Relaxed structures: amorphous Al59Ta32La9 oxide

A learned potential made each cell by melting and quenching, and DFT then relaxed it at 0 K.

A cell of the glass, with its volume free (Al20La3O62Ta11), relaxed in r2SCAN+rVV10:
96
Lattice="10.5319 0 0 0 10.5319 0 0 0 10.5319" pbc="T T T"
O 4.634 2.503 0.048
Al 5.212 6.492 0.025
O 1.925 7.622 0
O 6.123 4.947 0.08
O 8.55 6.029 0.142
O 0.227 0.408 0.272
O 7.475 2.865 0.328
O 6.394 0.436 0.481
Al 4.466 0.836 0.665
Al 1.254 1.71 0.836
Al 5.878 3.377 0.861
O 5.865 7.815 0.999
O 0.607 5.247 1.167
O 3.841 6.072 1.318
Ta 10.122 9.534 1.286
O 2.723 0.98 1.501
Al 9.631 6.318 1.655
Al 2.022 7.178 1.681
O 0.2 7.734 2.03
O 8.41 9.796 1.985
O 0.44 2.5 2.217
Al 6.585 10.348 2.171
O 4.736 10.504 2.222
O 2.754 8.621 2.372
O 5.287 3.562 2.476
Al 6.556 7.421 2.475
O 8.248 7.029 2.634
O 0.658 10.238 2.81
O 2.73 3.777 2.863
Ta 4.262 5.037 2.896
Ta 0.879 4.274 3.139
O 9.664 5.173 3.095
Ta 2.93 10.297 3.056
O 6.831 1.189 3.223
O 2.077 6.218 3.197
O 6.083 5.922 3.268
O 6.45 8.844 3.561
Al 0.353 1.354 3.675
Al 7.933 5.514 3.786
O 7.813 3.764 4.055
O 9.283 0.842 4.211
O 2.075 1.103 4.225
O 0.291 2.951 4.549
La 9.12 8.838 4.462
Ta 7.718 2.022 4.598
O 3.952 7.655 4.623
O 4.248 10.268 4.722
O 4.104 4.889 4.794
O 1.317 4.998 4.987
Ta 1.997 6.939 5.063
O 1.651 8.852 5.136
Ta 5.319 8.808 5.197
La 3.693 2.454 5.301
O 8.147 6.419 5.261
O 0.105 7.04 5.607
O 6.131 2.232 5.703
O 7.377 9.95 5.779
Al 0.735 3.745 6.06
Al 4.53 5.622 6.311
Al 9.399 6.023 6.391
O 8.603 1.987 6.502
O 5.542 7.052 6.468
O 9.921 9.975 6.615
O 2.873 6.352 6.693
Al 1.061 9.456 6.719
O 9.818 4.329 6.836
O 2.09 3.125 6.886
O 5.307 9.428 7.093
O 2.248 0.103 7.219
O 4.953 4.184 7.178
Ta 8.277 0.166 7.33
Al 6.04 2.707 7.429
O 4.334 1.81 7.569
O 8.99 6.726 7.933
O 1.03 8.17 7.89
Al 8.973 3.076 7.963
Al 5.135 7.713 8.049
Ta 3.917 10.513 7.996
O 6.586 1.133 8.266
O 7.321 3.721 8.29
O 3.597 8.511 8.394
O 7.946 9.339 8.613
Ta 2.235 7.118 8.811
O 8.937 1.404 8.878
La 3.323 3.697 8.873
O 1.469 5.341 8.97
O 4.131 6.262 9.077
O 6.392 7.253 9.175
Ta 8.287 7.587 9.347
O 9.514 3.972 9.464
O 3.751 0.11 9.79
Al 7.402 1.359 9.871
Al 7.816 4.43 9.952
Al 0.518 4.409 10.126
O 1.52 2.973 10.226
O 9.659 8.406 10.344

A cell of the glass, with its volume free (Al20La3O62Ta11), relaxed in r2SCAN+rVV10:
96
Lattice="10.5062 0 0 0 10.5062 0 0 0 10.5062" pbc="T T T"
Al 1.085 8.776 0.18
O 9.704 5.254 0.278
O 10.042 2.267 0.374
O 4.871 2.459 0.506
O 7.596 2.991 0.488
Al 10.495 3.87 0.879
O 1.677 4.048 1.048
Ta 9.206 6.995 1.036
O 4.565 5.899 1.219
O 7.694 8.279 1.189
O 2.615 9.354 1.188
O 7.322 5.723 1.347
Al 5.927 7.128 1.337
O 2.222 1.465 1.359
O 0.112 8.413 1.715
O 5.098 8.813 1.668
O 6.654 1.117 1.956
Ta 8.6 1.901 2.006
O 9.682 0.41 2.233
Al 5.112 2.427 2.309
Al 2.106 2.933 2.339
Al 2.798 0.13 2.355
O 9.646 3.608 2.464
O 3.729 3.517 2.61
Al 3.784 5.277 2.639
O 2.212 6.128 2.645
O 9.554 6.307 2.735
Al 5.731 10.194 2.657
O 4.356 0.808 2.797
O 6.224 3.648 3.133
Al 7.041 5.283 3.065
O 6.055 6.749 3.231
Ta 10.295 9.51 3.44
O 1.739 10.388 3.668
O 8.176 1.913 3.824
O 1.317 2.617 3.823
Al 9.837 4.92 3.805
O 8.724 8.952 4.085
O 3.569 8.105 4.175
O 6.121 9.468 4.158
Ta 2.164 6.863 4.335
O 8.149 4.783 4.354
O 3.851 5.457 4.427
Al 5.338 7.921 4.377
O 0.735 8.155 4.69
Al 1.265 1.203 4.798
O 0.655 5.387 4.907
O 10.272 0.271 5.021
Ta 6.99 3.08 5.032
O 5.915 1.621 5.399
La 7.949 0.012 5.759
O 5.949 4.385 6.006
O 5.335 7.15 5.982
O 8.357 2.652 6.219
O 2.19 1.406 6.292
Ta 4.371 5.328 6.299
O 2.523 6.421 6.253
Al 0.436 8.509 6.426
Al 1.003 5.456 6.819
O 6.055 9.45 6.844
O 3.356 3.88 7.018
O 0.505 3.728 7.053
O 10.355 6.814 7.054
O 9.431 9.091 7.097
La 4.232 0.375 7.179
Al 1.981 2.794 7.342
O 7.492 6.75 7.339
O 1.876 8.769 7.284
Al 9.457 2.983 7.513
Ta 5.922 7.839 7.822
O 4.408 6.285 8.047
O 9.71 1.417 8.139
Al 2.674 7.39 8.092
Ta 8.981 7.544 8.217
O 4.182 8.719 8.305
O 5.892 1.726 8.372
O 8.622 4.097 8.543
O 1.83 5.758 8.457
O 7.555 8.866 8.725
O 2.194 2.485 9.046
O 5.914 4.488 9.433
O 3.451 0.193 9.587
O 8.071 6.614 9.747
Al 9.775 0.919 9.76
La 3.444 4.66 9.808
O 2.488 7.877 9.875
O 10.144 7.892 9.881
Ta 7.622 4.731 9.957
O 5.633 7.727 10.02
Al 2.079 1.134 10.142
Ta 6.3 1.662 10.13
O 0.72 10.446 10.058
Ta 4.067 9.034 10.348
O 5.778 10.292 10.277
O 8.173 0.454 10.413
Al 7.283 9.365 10.366

A cell of the glass, with its volume free (Al20La3O62Ta11), relaxed in r2SCAN+rVV10:
96
Lattice="10.4779 0 0 0 10.4779 0 0 0 10.4779" pbc="T T T"
O 10.218 0.183 0.005
Al 1.558 4.347 0.086
O 6.682 1.649 0.316
O 4.92 9.864 0.336
Al 7.024 4.934 0.366
Ta 8.422 0.654 0.515
Ta 1.387 0.967 0.486
O 5.354 5.328 0.577
O 1.958 6.06 0.612
O 0.868 2.817 0.836
O 2.093 9.564 0.825
O 3.117 3.975 1.073
O 3.876 7.487 1.087
Al 9.736 3.646 1.317
O 6.659 7.996 1.445
O 7.976 4.144 1.545
La 4.794 2.14 1.744
Ta 3.832 5.558 1.733
O 9.181 1.95 1.867
Ta 4.914 8.945 1.983
O 8.706 10.009 2.243
O 1.031 0.68 2.491
O 10.36 4.518 2.735
O 3.866 10.477 2.733
Al 7.683 8.672 2.77
O 4.911 4.463 2.995
Al 9.829 0.614 3.151
O 2.604 5.65 3.407
O 4.321 7.675 3.354
O 6.271 9.588 3.389
Al 2.252 10.361 3.497
O 6.254 1.885 3.574
La 8.042 3.448 3.796
O 8.335 7.451 3.794
O 1.891 8.69 3.914
O 1.588 3.027 4.101
Ta 0.961 4.793 4.257
O 9.102 1.6 4.425
Al 6.287 0.453 4.599
O 10.153 9.868 4.552
Al 5.195 4.834 4.665
Ta 3.101 7.284 4.753
O 6.89 5.248 4.856
O 2.287 0.664 5.054
O 9.568 5.121 5.062
O 1.197 6.699 5.076
Al 0.5 8.43 5.18
O 4.596 6.293 5.379
Ta 8.297 6.498 5.431
O 4.986 0.815 5.747
Al 1.652 2.295 5.744
O 7.569 10.377 5.743
Al 9.386 0.461 5.773
O 3.617 8.763 5.925
O 4.787 3.93 6.064
O 1.465 4.16 6.176
O 9.542 7.791 6.185
Al 3.444 0.139 6.284
O 6.809 7.801 6.317
O 0.145 1.6 6.496
Al 4.925 2.351 6.699
O 1.187 8.844 6.84
O 6.813 2.417 6.946
O 3.038 1.993 6.956
O 2.855 6.552 7.2
O 7.908 5.697 7.307
Ta 7.434 9.241 7.405
O 9.299 10.092 7.419
Al 1.722 5.225 7.531
La 5.486 6.033 7.523
Al 2.751 8.361 7.52
Al 10.195 8.458 7.843
O 9.66 3.561 8.032
O 0.21 6.064 8.022
O 3.556 10.061 7.98
Al 10.152 1.858 8.175
O 6.267 0.076 8.301
O 4.801 2.487 8.592
O 8.561 8.091 8.556
Ta 9.177 5.194 8.69
Ta 6.752 2.196 8.778
Al 2.906 2.32 8.76
O 6.057 8.13 8.822
O 2.258 4.103 8.893
O 1.216 1.56 8.985
O 3.493 8.013 9.146
Al 4.871 9.524 9.086
O 8.62 1.574 9.151
O 7.139 4.008 9.303
O 0.757 8.223 9.312
O 7.945 6.24 10.132
Al 7.383 7.904 10.077
O 3.149 1.554 10.438
O 10.181 4.707 10.388
O 7.741 9.582 10.361
Ta 2.155 7.904 10.467

A cell of the glass, with its volume free (Al21La4O65Ta11), relaxed in r2SCAN+rVV10:
101
Lattice="10.7738 0 0 0 10.7738 0 0 0 10.7738" pbc="T T T"
La 0.567 6.822 0.323
Al 5.474 8.892 0.266
O 3.582 4.831 0.489
Al 5.915 1.034 0.581
O 7.441 1.966 0.57
O 0.919 4.503 0.602
O 1.336 9.248 0.679
O 9.787 2.68 0.834
O 9.494 10.621 0.87
O 8.841 7.266 0.957
O 6.386 10.201 1.075
O 3.737 10.623 1.087
Ta 5.215 4.649 1.428
O 4.443 8.179 1.51
O 8.478 4.937 1.635
O 4.983 2.107 1.653
O 2.381 2.65 1.756
O 5.952 6.28 1.815
Al 3.44 1.281 2.231
Ta 8.387 3.083 2.18
O 1.967 7.279 2.204
Ta 2.745 9.09 2.232
O 6.576 3.758 2.526
O 2.206 0.162 2.812
O 10.616 5.973 2.789
Ta 8.663 6.608 2.837
O 4.091 4.483 3.027
Al 5.358 7.53 2.986
La 8.237 10.055 3.041
O 7.415 1.612 3.186
O 7.144 7.891 3.237
La 1.344 4.128 3.35
Al 5.784 2.38 3.421
Al 0.668 7.453 3.504
O 9.723 8.097 3.499
O 9.589 3.316 3.621
O 4.132 8.75 3.806
O 1.409 9.018 3.782
O 4.252 1.508 3.948
O 10.206 0.226 4.183
Al 1.156 10.742 4.225
O 8.335 5.506 4.399
O 1.487 1.997 4.457
O 4.925 6.479 4.545
Al 4.516 4.753 4.736
O 5.798 3.465 4.866
O 1.442 6.578 4.887
Al 9.073 3.977 5.225
O 3.002 3.92 5.363
Al 4.462 8.03 5.397
O 7.865 10.619 5.408
Ta 2.988 1.642 5.515
O 2.399 10.7 5.625
Al 9.453 0.561 5.734
O 6.102 8.421 5.811
O 10.496 4.766 5.96
O 9.266 2.288 6.156
La 7.445 6.649 6.419
Ta 0.633 6.314 6.511
Al 6.035 3.442 6.599
O 7.769 4.205 6.575
O 9.756 7.3 6.618
Al 6.872 9.783 6.558
O 4.885 4.825 6.848
O 4.515 2.271 6.893
O 3.638 7.831 6.913
O 10.287 10.462 6.97
O 2.085 2.233 7.275
O 5.553 10.536 7.313
Ta 3.181 3.994 7.442
Al 8.429 2.874 7.582
O 1.897 5.364 7.624
O 1.017 8.11 7.592
O 8.042 8.884 7.622
Al 10.07 8.856 7.57
O 6.789 2.342 7.825
Al 5.466 1.237 8.1
Ta 2.808 8.49 8.445
O 7.596 6.217 8.663
O 2.296 10.401 8.729
Al 1.403 1.378 8.772
O 9.166 2.787 9.143
O 3.648 3.613 9.166
O 7.816 0.038 9.435
O 0.941 3.14 9.36
Al 8.018 9.041 9.374
O 9.86 8.814 9.49
O 10.753 0.662 9.624
O 2.404 7.204 9.652
O 4.289 9.192 9.703
O 5.06 1.03 9.789
O 9.576 5.361 10.023
Al 3.533 0.05 10.086
O 2.526 1.52 10.195
Al 10.328 3.798 10.26
O 6.874 8.036 10.291
Ta 8.928 1.205 10.356
Ta 7.777 6.04 10.469
O 6.461 4.665 10.643
Al 0.014 9.955 10.603
Ta 2.401 3.405 10.751

A cell of the glass, with its volume free (Al21La3O66Ta12), relaxed in r2SCAN+rVV10:
102
Lattice="10.8004 0 0 0 10.8004 0 0 0 10.8004" pbc="T T T"
O 8.797 3.22 0.379
O 4.223 3.64 0.5
O 10.567 6.906 0.505
Al 3.021 7.376 0.461
O 3.293 9.127 0.516
O 4.624 6.653 0.656
O 7.396 7.029 0.938
O 4.775 0.716 1.232
Al 1.301 1.214 1.296
O 6.431 2.517 1.354
O 0.757 4.836 1.431
Ta 6.833 0.446 1.465
Al 4.544 5.084 1.464
O 6.368 9.438 1.688
O 8.703 0.712 1.922
Al 4.425 2.357 1.867
Al 9.333 2.435 1.868
O 2.062 7.524 1.926
O 2.647 2.288 2.086
O 6.178 5.112 2.104
Al 2.516 9.24 2.213
O 1.335 10.502 2.239
O 0.223 2.306 2.365
Ta 0.226 6.683 2.428
O 3.285 4.878 2.681
O 9.233 6.068 2.766
Ta 7.426 6.597 2.794
Al 6.677 3.582 2.873
Ta 1.684 3.785 2.867
O 8.297 3.043 3.159
O 3.868 9.485 3.308
O 5.076 3.09 3.378
O 0.021 8.241 3.35
O 6.367 0.479 3.473
O 5.602 7.269 3.509
Ta 5.683 9.205 3.524
La 10.124 10.399 3.631
O 1.077 5.598 3.794
O 7.849 8.313 3.769
O 7.252 5.032 4.245
O 1.875 3.08 4.606
O 10.142 3.723 4.709
Al 8.459 3.845 4.928
La 4.903 5.295 4.951
O 3.042 7.293 5.123
Al 6.869 0.745 5.223
O 8.386 10.648 5.195
Al 1.802 6.058 5.324
O 6.103 9.639 5.331
O 0.071 0.892 5.44
Al 0.364 2.609 5.42
O 7.361 2.516 5.621
Ta 8.037 8.799 5.855
O 2.891 4.873 5.955
O 9.829 8.469 6.095
O 2.517 1.258 6.212
O 7.125 7.163 6.242
O 4.643 2.976 6.271
O 0.447 6.261 6.437
O 1.522 9.335 6.403
Al 3.027 8.381 6.471
Al 1.192 0.245 6.65
O 8.888 4.816 6.696
Ta 2.82 3.028 6.803
O 6.121 0.805 6.968
O 0.735 3.403 7.022
O 6.28 4.711 7.088
Al 0.497 7.952 7.077
O 4.461 8.993 7.172
Al 10.537 4.876 7.344
Al 7.598 5.844 7.268
Ta 6.259 2.802 7.359
O 7.692 9.568 7.633
O 2.28 7.389 7.738
Ta 5.756 9.911 8.062
O 0.567 0.631 8.241
O 3.253 4.433 8.342
O 2.883 2.054 8.51
O 7.86 2.664 8.54
Al 3.126 6.137 8.598
O 10.552 8.303 8.63
O 4.81 6.539 8.857
O 7.913 6.642 8.887
O 5.366 2.773 9.101
O 10.571 5.397 9.075
O 4.728 0.001 9.285
La 9.333 0.131 9.35
Al 1.365 1.653 9.502
O 6.166 8.646 9.548
Al 3.538 3.271 9.67
Ta 9.491 7.417 9.854
O 1.638 3.379 10.147
Ta 6.177 6.844 10.094
O 6.639 4.864 10.217
O 2.282 6.19 10.197
Ta 7.144 3.067 10.302
O 7.226 0.856 10.428
Al 0.899 4.967 10.421
O 8.9 8.988 10.536
O 2.447 0.876 10.719
O 0.028 1.211 10.745
Al 3.857 10.703 10.762

A cell of the glass, with its volume free (Al22La3O65Ta11), relaxed in r2SCAN+rVV10:
101
Lattice="10.7949 0 0 0 10.7949 0 0 0 10.7949" pbc="T T T"
Ta 4.233 6.21 0.221
O 0.81 7.986 0.164
O 7.039 8.382 0.233
O 3.507 1.72 0.298
O 8.26 4.346 0.716
O 6.008 5.586 0.723
O 4.441 7.817 1.145
O 1.373 0.049 1.193
Ta 9.911 3.662 1.207
O 2.784 5.43 1.177
O 10.728 5.546 1.249
O 6.419 2.604 1.423
O 1.522 3.025 1.431
Ta 5.729 9.273 1.463
Al 2.387 1.489 1.61
La 8.084 6.692 1.632
Al 0.498 7.316 1.83
O 9.101 2.108 1.896
O 7.247 10.612 1.91
O 1.645 8.566 2.477
O 4.561 10.276 2.503
Ta 7.402 1.453 2.623
Ta 1.648 4.647 2.571
O 9.827 7.972 2.596
O 6.678 8.244 2.815
Al 1.578 10.242 3.018
O 10.64 3.84 3.149
O 2.619 0.934 3.246
O 1.23 6.36 3.255
O 8.501 5.571 3.817
O 2.825 4.261 3.896
O 6.104 1.655 4.017
Al 2.17 7.82 4.005
O 0.028 10.334 3.99
Al 4.028 10.752 4.137
Al 9.982 8.73 4.155
O 8.541 1.182 4.346
O 3.57 6.813 4.375
Al 9.571 4.336 4.478
Al 6.66 8.557 4.533
O 2.633 9.533 4.472
O 5.485 4.593 4.764
O 5.406 9.791 4.891
Al 10.102 0.814 5.008
Al 7.171 5.23 4.994
O 8.42 9.035 4.995
O 6.477 6.929 5.067
O 0.565 7.93 5.097
O 8.117 3.533 5.176
Ta 3.894 5.268 5.347
Al 7.153 2.018 5.415
O 0.54 1.914 5.488
O 0.139 4.788 5.597
O 3.758 0.626 5.88
Al 0.547 6.461 6.147
Al 1.141 3.366 6.225
O 2.981 3.597 6.286
Al 5.023 9.835 6.641
Al 8.092 9.8 6.614
O 9.902 10.599 6.605
O 7.487 0.716 6.71
Al 4.035 2.179 6.709
O 5.79 2.516 6.692
O 7.554 5.537 6.698
O 2.232 6.309 6.659
La 1.726 10.087 6.655
O 6.554 8.805 6.786
O 4.772 6.2 6.932
Al 6.43 6.975 6.87
O 3.649 8.808 7.137
O 10.265 7.016 7.373
Al 3.449 7.139 7.673
O 0.677 3.269 7.888
O 5.334 0.102 8.041
Al 6.482 1.505 7.985
O 3.435 1.897 8.358
Al 7.945 5.472 8.365
O 8.423 9.577 8.418
Ta 9.73 0.293 8.588
O 8.929 1.991 8.578
O 7.067 7.003 8.599
O 0.921 8.648 8.626
O 0.799 0.448 8.67
Al 9.998 3.427 8.781
O 9.57 5.101 8.844
O 7.157 4.135 9.108
Ta 0.022 6.89 9.185
O 1.358 5.667 9.396
O 3.798 6.923 9.37
Al 7.857 8.267 9.53
O 5.964 1.989 9.615
Ta 4.304 0.64 9.718
La 2.242 3.509 9.723
O 2.88 10.153 9.76
O 4.468 4.28 10.189
O 9.218 7.328 10.165
Ta 1.07 9.78 10.303
O 9.985 10.349 10.328
O 10.608 3.032 10.374
Ta 6.267 3.743 10.68
O 5.447 10.364 10.69
